Relaxed structures: amorphous Sn61In32Ge7 oxide

A learned potential made each cell by melting and quenching, and DFT then relaxed it at 0 K.

A cell of the glass, with its volume free (Ge2In12O66Sn22), relaxed in r2SCAN+rVV10:
102
Lattice="10.8825 0 0 0 10.8825 0 0 0 10.8825" pbc="T T T"
Sn 8.541 8.481 0.175
O 1.259 0.487 0.286
O 5.553 4.459 0.29
O 3.106 6.731 0.311
Sn 5.453 6.532 0.454
Sn 5.592 10.448 0.497
O 9.481 1.393 0.61
O 2.472 3.334 0.557
O 10.173 7.355 0.604
Sn 4.439 2.754 0.708
Sn 0.567 2.237 0.806
O 10.579 4.043 0.823
O 4.983 8.528 0.81
In 1.725 5.227 0.884
O 7.366 7.097 1.141
O 4.078 0.689 1.396
O 2.111 9.357 1.354
In 9.082 5.738 1.469
O 9.383 9.647 1.67
Sn 3.386 7.961 2.055
In 0.246 8.564 2.087
Sn 8.409 0.488 2.153
O 6.509 10.637 2.292
O 7.25 2.229 2.383
O 4.662 6.352 2.372
Sn 2.486 0.079 2.579
O 1.39 1.785 2.592
O 4.44 3.035 2.691
O 1.466 4.849 2.841
O 9.371 4.593 3.129
O 1.738 7.419 3.124
O 9.95 7.207 3.257
O 3.903 9.439 3.393
In 5.467 1.298 3.507
O 9.529 1.489 3.588
O 0.918 10 3.686
In 2.501 3.257 3.797
Sn 8.16 3.179 3.859
Sn 0.129 5.583 4.159
O 3.342 1.174 4.253
O 6.733 4.667 4.28
Sn 5.214 5.935 4.272
O 6.353 7.713 4.319
O 8.563 10.052 4.268
In 8.454 7.963 4.564
O 3.67 4.71 4.828
O 3.873 7.452 4.947
Ge 5.023 8.889 4.888
O 5.749 10.492 4.906
Sn 10.346 10.807 4.861
O 0.601 3.769 4.972
O 6.717 2.061 5.124
In 1.747 8.327 5.126
O 9.402 6.172 5.377
O 0.861 1.215 5.551
O 1.373 6.341 5.682
O 8.742 3.627 5.774
In 7.372 0.118 6.087
O 10.803 9.177 6.096
O 2.866 9.768 6.147
Sn 2.759 0.917 6.21
Sn 10.437 2.638 6.215
O 9.336 0.934 6.34
In 6.542 3.921 6.303
O 5.352 5.777 6.443
Sn 3.213 5.728 6.553
O 8.108 8.645 6.585
O 2.81 2.866 6.656
O 5.453 8.735 6.786
Ge 9.414 5.523 6.974
O 4.492 0.51 7.201
O 10.468 4.175 7.595
O 7.737 5.391 7.554
O 3.101 7.469 7.633
In 6.705 7.325 7.726
Sn 9.75 8.71 7.845
O 10.188 6.743 7.923
Sn 3.963 9.416 7.911
O 7.257 0.676 8.128
O 1.858 0.901 8.113
O 5.883 3.233 8.112
O 2.763 4.938 8.333
Sn 2.352 2.996 8.607
Sn 5.448 1.352 8.735
O 9.967 10.735 8.839
O 8.185 8.285 9.125
O 0.332 8.652 9.248
O 8.602 2.941 9.279
In 1.901 7.205 9.295
O 5.863 6.418 9.399
O 2.733 9.322 9.445
O 5.18 10.268 9.414
Sn 1.093 10.51 9.439
In 6.909 4.413 9.503
O 3.848 2.219 9.643
O 0.587 2.715 9.558
Sn 8.553 0.983 9.679
Sn 10.172 4.3 9.687
O 0.802 5.619 9.972
O 8.587 5.34 10.34
O 6.077 1.613 10.722
O 7.637 10.351 10.815

A cell of the glass, with its volume free (Ge3In10O63Sn21), relaxed in r2SCAN+rVV10:
97
Lattice="10.7589 0 0 0 10.7589 0 0 0 10.7589" pbc="T T T"
O 5.243 3.168 0.027
O 1.341 4.77 0.098
O 2.509 2.273 0.399
O 7.831 4.045 0.386
Sn 10.556 0.475 0.599
Sn 6.05 4.897 0.608
O 8.263 6.645 0.586
Sn 4.381 1.616 1.026
O 0.835 8.116 1.009
O 6.245 0.751 1.213
Ge 1.356 3.336 1.175
O 4.581 8.804 1.227
O 10.603 2.511 1.261
Sn 9.495 7.97 1.41
In 8.103 2.233 1.503
Sn 1.74 6.304 1.451
Ge 6.132 9.722 1.52
In 2.359 9.391 1.982
O 9.056 0.536 2.124
O 7.595 8.86 2.119
O 3.504 0.314 2.211
O 10.607 6.211 2.299
O 0.779 10.704 2.333
O 2.193 4.337 2.424
O 5.368 5.008 2.429
O 2.733 7.401 2.79
O 4.913 2.223 2.966
O 8.237 3.505 3.213
O 10.016 8.671 3.317
O 5.635 9.777 3.419
O 8.259 6.783 3.517
In 3.872 3.836 3.628
Sn 10.12 10.732 3.749
In 6.946 5.183 3.839
Sn 4.253 0.562 4.1
Sn 7.275 8.562 4.117
O 10.743 1.899 4.239
Sn 10.113 6.794 4.235
In 4.051 7.84 4.296
O 5.902 7.058 4.352
O 2.913 9.738 4.362
O 0.149 4.906 4.732
O 8.322 10.294 4.668
O 2.913 2.079 4.866
Sn 9.475 3.278 4.866
O 3.403 5.396 5.012
O 5.504 4.056 5.098
O 1.109 7.429 5.167
O 0.448 10.538 5.52
O 8.255 4.742 5.585
O 5.29 0.375 5.835
O 7.818 2.106 5.78
Sn 1.631 5.651 5.92
O 9.147 7.387 5.985
Sn 1.347 1.625 6.07
O 6.748 8.875 6.124
Sn 1.775 9.165 6.112
Sn 7.372 0.19 6.338
O 3.502 8.146 6.337
Ge 4.435 4.759 6.543
O 10.513 2.749 6.675
Sn 6.94 3.725 6.673
O 5.943 5.629 7.006
O 2.456 0.1 7.196
O 5.008 3.248 7.392
O 0.418 5.629 7.443
Sn 7.05 7.28 7.41
In 4.613 9.718 7.389
O 2.944 5.144 7.454
O 8.872 0.217 7.728
Sn 9.977 7.25 7.807
O 0.759 8.563 7.782
O 2.109 2.496 7.985
O 6.341 0.168 8.199
O 8.339 5.875 8.222
O 5.514 8.066 8.298
O 7.492 3.053 8.446
O 8.394 8.434 8.414
In 9.426 2.113 8.505
In 1.326 4.272 8.783
In 5.721 2.082 8.993
O 3.399 9.199 9.087
Sn 2.28 0.83 9.226
O 10.122 3.865 9.399
O 0.294 1.152 9.468
Sn 8.016 10.121 9.462
O 10.534 6.807 9.712
In 1.499 8.348 9.741
O 4.209 0.919 9.814
Sn 9.054 5.365 10.074
O 5.656 6.22 10.074
Sn 4.702 7.986 10.137
O 8.523 1.184 10.328
O 6.51 9.289 10.51
O 2.911 6.964 10.598
O 9.572 9.491 10.748
O 1.698 10.292 10.699

A cell of the glass, with its volume free (Ge2In12O66Sn22), relaxed in r2SCAN+rVV10:
102
Lattice="10.8386 0 0 0 10.8386 0 0 0 10.8386" pbc="T T T"
In 5.806 1.401 0.075
In 5.236 5.339 0.074
O 3.631 7.57 0.239
In 10.33 2.044 0.46
O 3.325 4.151 0.498
O 8.947 8.532 0.504
O 1.853 1.77 0.738
In 0.536 5.477 0.861
O 9.946 0.138 1.082
O 9.36 5.769 1.073
Sn 2.791 10.745 1.158
Sn 8.081 10.329 1.378
O 6.304 9.227 1.477
O 6.246 4.145 1.578
O 7.048 1.249 1.711
In 8.301 4.085 1.844
O 4.204 1.454 1.858
O 1.612 7.04 1.913
O 4.807 6.201 2.026
Ge 3.4 7.308 2.013
Sn 2.936 3.055 2.229
In 8.796 7.34 2.342
O 10.022 3.028 2.374
O 3.814 9.026 2.385
O 1.48 4.457 2.47
O 1.481 10.117 2.472
Ge 5.478 9.153 2.989
O 8.497 9.335 3.12
In 5.803 1.823 3.29
O 7.799 5.721 3.418
Sn 5.756 5.09 3.504
O 1.969 1.884 3.636
O 4.252 3.66 3.621
O 10.265 6.318 3.591
Sn 1.397 6.123 3.767
O 3.295 6.863 3.895
O 6.138 7.856 3.885
O 5.284 10.653 3.919
Sn 0.215 2.817 4.135
O 6.825 3.412 4.107
O 10.433 0.897 4.233
O 7.789 1.082 4.191
Sn 1.299 10.671 4.359
Sn 8.853 10.406 4.838
O 1.066 4.545 4.954
O 9.4 3.636 5.126
Sn 9.302 5.629 5.198
O 1.184 7.456 5.249
O 10.556 9.459 5.173
O 2.915 9.887 5.323
O 5.858 5.76 5.427
Sn 7.786 2.455 5.629
O 8.671 7.439 5.66
Sn 6.697 7.634 5.848
Sn 3.028 7.768 5.827
O 7.158 9.678 5.901
Sn 5.123 10.405 5.914
O 5.941 1.425 6.083
O 1.047 2.239 6.111
O 4.851 8.455 6.261
In 2.422 3.955 6.351
O 3.409 5.944 6.59
O 8.958 0.876 6.683
In 10.747 8.192 6.845
O 4.36 3.555 6.932
O 10.463 5.962 6.908
O 7.26 3.718 7.045
Sn 5.269 5.313 7.444
O 0.868 10.379 7.369
O 4.155 0.338 7.535
Sn 0.029 1.389 7.636
O 6.754 6.636 7.611
O 1.934 8.11 7.687
Sn 5.222 2.084 7.869
O 9.887 3.162 8.122
O 1.856 4.203 8.323
O 6.734 9.06 8.499
Sn 2.541 10.301 8.491
In 8.061 10.657 8.454
Sn 10.823 4.939 8.615
O 9.569 8.689 8.56
O 1.821 1.446 8.789
O 6.915 1.695 8.843
O 3.957 8.814 8.863
Sn 7.999 3.602 8.969
O 4.113 5.768 9.11
O 6.139 4.342 9.215
O 8.946 5.426 9.189
In 8.028 7.33 9.236
O 9.902 0.634 9.307
Sn 2.768 7.181 9.294
O 4.335 2.279 9.652
O 0.93 6.437 9.795
Sn 2.426 3.01 9.915
Sn 5.551 8.97 10.206
In 10.486 9.613 10.332
O 0.486 3.76 10.433
O 1.728 9.806 10.355
O 7.14 10.555 10.428
O 6.391 7.15 10.523
O 4.364 10.583 10.722
O 8.483 2.982 10.809

A cell of the glass, with its volume free (Ge3In10O63Sn21), relaxed in r2SCAN+rVV10:
97
Lattice="10.6986 0 0 0 10.6986 0 0 0 10.6986" pbc="T T T"
In 0.265 0.148 0.182
Sn 9.395 3.101 0.202
O 0.881 8.789 0.277
O 0.75 3.427 0.402
O 9.122 9.869 0.448
O 3.284 4.465 0.577
Sn 2.603 2.556 0.662
O 6.142 10.273 0.924
O 8.422 7.173 0.952
In 5.72 2.338 1.05
O 0.29 6.22 1.202
O 3.099 7.112 1.302
Sn 4.711 5.822 1.479
Sn 7.942 0.254 1.638
O 9.647 1.5 1.617
O 3.605 9.662 1.687
O 1.448 1.098 1.803
O 6.185 4.305 1.764
O 9.196 4.208 1.851
O 3.9 1.957 2.058
O 6.012 7.352 2.236
In 1.309 7.979 2.172
O 7.065 1.842 2.582
Ge 10.641 5.334 2.739
Sn 5.296 9.18 2.677
Sn 8.031 7.66 2.809
Sn 2.992 0.343 3.032
Sn 7.729 3.688 3.118
O 0.974 3.934 3.066
O 9.871 8.567 3.076
O 7.358 9.586 3.071
Sn 0.203 2.099 3.175
O 4.088 5.316 3.318
O 9.067 5.95 3.538
O 1.638 9.556 3.51
O 1.003 6.555 3.68
O 4.853 0.091 3.911
O 9.395 3.12 4.208
O 9.96 0.635 4.306
O 1.933 1.565 4.263
O 4.294 8.181 4.281
In 2.846 6.466 4.603
Sn 10.637 9.479 4.635
O 7.051 4.584 4.74
O 7.133 7.349 4.745
In 4.993 4.344 4.911
O 7.231 1.768 5.246
O 4.473 2.338 5.446
Sn 8.451 6.092 5.516
O 2.833 4.441 5.589
Sn 5.693 0.697 5.751
Sn 9.148 1.917 5.798
Sn 2.506 2.508 5.907
Sn 5.459 8.063 5.913
O 4.677 6.144 6.046
O 6.811 9.627 6.072
O 10.122 5.339 6.194
O 9.408 8.056 6.21
O 0.931 9.578 6.258
O 0.532 2.376 6.487
O 1.983 6.916 6.505
O 4.324 9.946 6.523
O 9.07 0.428 7.083
O 2.502 0.971 7.411
O 8.726 3.078 7.41
O 7.769 5.724 7.396
In 3.198 5.515 7.52
Sn 0.611 8.005 7.459
Sn 8.338 9.306 7.488
O 5.792 1.781 7.752
O 3.083 3.314 7.941
O 5.55 7.761 7.917
Ge 3.28 10.165 7.917
Sn 9.609 4.844 8.041
Sn 0.992 2.157 8.438
Ge 4.722 2.925 8.533
O 5.268 4.611 8.463
O 2.082 9.017 8.476
In 7.849 1.574 8.592
O 0.738 4.152 8.615
O 10.051 9.171 8.681
Sn 6.486 6.203 8.826
O 7.228 10.336 8.79
O 10.533 6.628 8.943
O 7.82 7.809 9.128
O 2.703 6.465 9.258
O 9.999 1.64 9.498
O 4.191 9.883 9.451
O 8.644 4.562 9.765
In 6.092 9.052 9.876
O 1.911 1.195 9.951
O 4.432 2.288 10.138
Sn 9.588 7.963 10.301
In 2.994 8.306 10.288
In 1.454 5.332 10.399
O 5.451 6.814 10.436
O 7.589 2.004 10.665

A cell of the glass, with its volume free (Ge2In12O66Sn22), relaxed in r2SCAN+rVV10:
102
Lattice="10.8917 0 0 0 10.8917 0 0 0 10.8917" pbc="T T T"
Sn 4.134 4.678 0.019
Ge 6.195 7.401 0.119
O 6.073 4.048 0.296
Sn 6.284 0.009 0.392
O 4.368 0.647 0.508
O 10.426 1.436 0.528
O 7.543 6.408 0.613
O 7.435 1.57 0.859
O 3.303 3.216 1.249
O 3.282 9.01 1.189
O 1.894 0.79 1.312
O 8.756 4.035 1.435
O 3.367 5.815 1.506
In 1.941 7.498 1.638
O 0.655 3.756 1.734
Sn 0.054 10.883 1.801
Sn 6.936 3.189 1.92
O 5.838 7.576 1.935
Sn 3.546 1.468 2.248
O 9.362 6.842 2.366
O 0.641 9.01 2.436
O 6.132 10.272 2.354
O 5.397 2.052 2.678
Sn 2.326 4.51 2.657
Sn 10.11 4.925 2.689
O 9.247 10.28 2.738
O 0.961 6.052 2.795
Sn 4.552 8.968 2.799
O 6.349 4.692 3.133
Sn 7.302 6.561 3.07
O 0.027 1.304 3.415
O 3.482 10.7 3.404
O 3.272 7.706 3.568
Sn 9.946 8.424 3.556
O 2.722 2.653 3.725
O 7.706 2.149 3.762
Sn 6.25 0.653 3.927
O 8.033 8.234 4.065
O 8.682 5.233 4.198
O 0.325 4.047 4.377
In 9.326 0.626 4.612
O 2.899 5.075 4.607
O 5.99 6.943 4.677
Sn 1.067 2.156 4.849
O 5.296 9.64 4.781
In 7.241 3.992 5.018
O 4.808 1.351 5.134
O 0.321 7.276 5.101
O 10.261 9.663 5.195
In 3.988 6.816 5.338
O 7.473 0.094 5.506
Sn 3.601 10.608 5.539
O 1.653 0.278 5.614
Sn 1.031 5.455 5.627
In 3.982 3.249 5.657
In 6.86 8.524 5.76
O 5.433 4.675 5.972
O 2.861 8.77 6.105
O 10.426 1.818 6.174
Sn 0.857 8.899 6.276
O 7.999 2.756 6.539
O 2.092 2.901 6.458
O 10.257 5.001 6.858
O 2.349 5.783 7.076
O 8.493 8.123 7.08
O 5.002 7.202 7.239
Sn 6.968 1.075 7.305
O 5.521 2.419 7.278
O 3.549 0.543 7.436
Sn 9.678 3.171 7.594
O 6.281 9.781 7.581
In 1.432 1.056 7.715
O 0.4 7.489 7.827
In 5.661 5.304 7.987
Sn 9.365 6.565 8.025
O 0.626 9.959 8.024
O 8.638 0.328 8.153
O 7.708 5.387 8.27
Sn 4.95 8.573 8.697
Sn 4.367 1.855 8.809
O 0.199 2.387 8.801
Sn 8.089 9.32 8.754
O 4.45 3.893 9.036
In 1.368 5.801 8.963
O 3.195 9.313 9.112
O 8.452 3.012 9.22
O 6.035 0.885 9.339
O 6.858 7.776 9.254
Ge 0.455 8.699 9.413
O 10.147 5.395 9.476
O 9.609 8.241 9.522
O 2.556 1.395 9.651
O 4.899 6.463 10.063
In 8.87 1.26 10.188
O 2.173 4.433 10.185
O 1.368 7.432 10.325
In 8.21 4.784 10.369
O 0.754 9.989 10.648
O 8.046 10.204 10.572
O 5.477 9.103 10.699
Sn 2.767 10.405 10.738
In 1.14 2.707 10.833
